Relaxed structures from a DFT study of a free-standing 1.28 nm diameter [010] nanowire of NiSi (Pnma); 36 atoms per repeat

They can include metastable forms, forms that only their symmetry keeps from distorting, and reference structures, such as a clean host or a free molecule. Many lattices were held, and may come from another functional.

A wire (18 Ni and 18 Si atoms), relaxed in PBEsol:
36
Lattice="3.3378 0 0 0 23.2 0 0 -11.6 20.0918" pbc="T F F"
Ni 0.834 5.367 4.562
Si 2.503 6.85 4.888
Si 0.834 3.452 5.83
Si 0.834 8.697 5.757
Ni 2.503 5.051 6.323
Ni 2.503 10.19 6.469
Ni 2.503 2.526 7.07
Ni 2.503 7.645 7.055
Si 0.834 6.057 7.531
Si 0.834 1.001 7.637
Si 0.834 11.145 7.72
Si 2.503 4.269 8.496
Si 2.503 9.306 8.587
Ni 0.834 2.773 9.063
Ni 0.834 7.689 9.105
Ni 0.834 0.243 9.784
Ni 0.834 5.222 9.762
Ni 0.834 10.222 9.824
Si 2.503 11.767 9.959
Si 2.503 1.657 10.21
Si 2.503 6.776 10.349
Si 0.834 3.487 11.25
Si 0.834 8.619 11.384
Ni 2.503 0.025 11.688
Ni 2.503 10.148 11.672
Ni 2.503 5.053 11.84
Ni 2.503 2.535 12.463
Ni 2.503 7.555 12.52
Si 0.834 0.914 12.836
Si 0.834 6.03 13.015
Si 2.503 9.489 13.879
Si 2.503 4.179 14.093
Ni 0.834 2.708 14.259
Ni 0.834 7.926 14.327
Ni 0.834 5.33 15.158
Si 2.503 6.897 15.289

A wire (18 Ni and 18 Si atoms), relaxed in r2SCAN:
36
Lattice="3.3378 0 0 0 23.2 0 0 -11.6 20.0918" pbc="T F F"
Ni 0.834 5.358 4.505
Si 2.503 6.843 4.86
Si 0.834 8.646 5.686
Si 0.834 3.464 5.775
Ni 2.503 5.055 6.294
Ni 2.503 10.156 6.405
Ni 2.503 2.531 7.019
Ni 2.503 7.649 7.027
Si 0.834 6.055 7.522
Si 0.834 1 7.611
Si 0.834 11.027 7.629
Si 2.503 4.255 8.463
Si 2.503 9.321 8.57
Ni 0.834 2.753 9.062
Ni 0.834 7.701 9.087
Ni 0.834 5.206 9.739
Ni 0.834 0.24 9.757
Ni 0.834 10.311 9.79
Si 2.503 1.639 10.243
Si 2.503 6.785 10.343
Si 2.503 11.813 10.254
Si 0.834 3.482 11.247
Si 0.834 8.619 11.31
Ni 2.503 0.042 11.743
Ni 2.503 10.101 11.73
Ni 2.503 5.079 11.856
Ni 2.503 2.557 12.475
Ni 2.503 7.584 12.509
Si 0.834 0.928 12.888
Si 0.834 6.051 13.041
Si 2.503 9.477 13.943
Si 2.503 4.185 14.116
Ni 0.834 2.714 14.297
Ni 0.834 7.924 14.361
Ni 0.834 5.342 15.174
Si 2.503 6.908 15.322
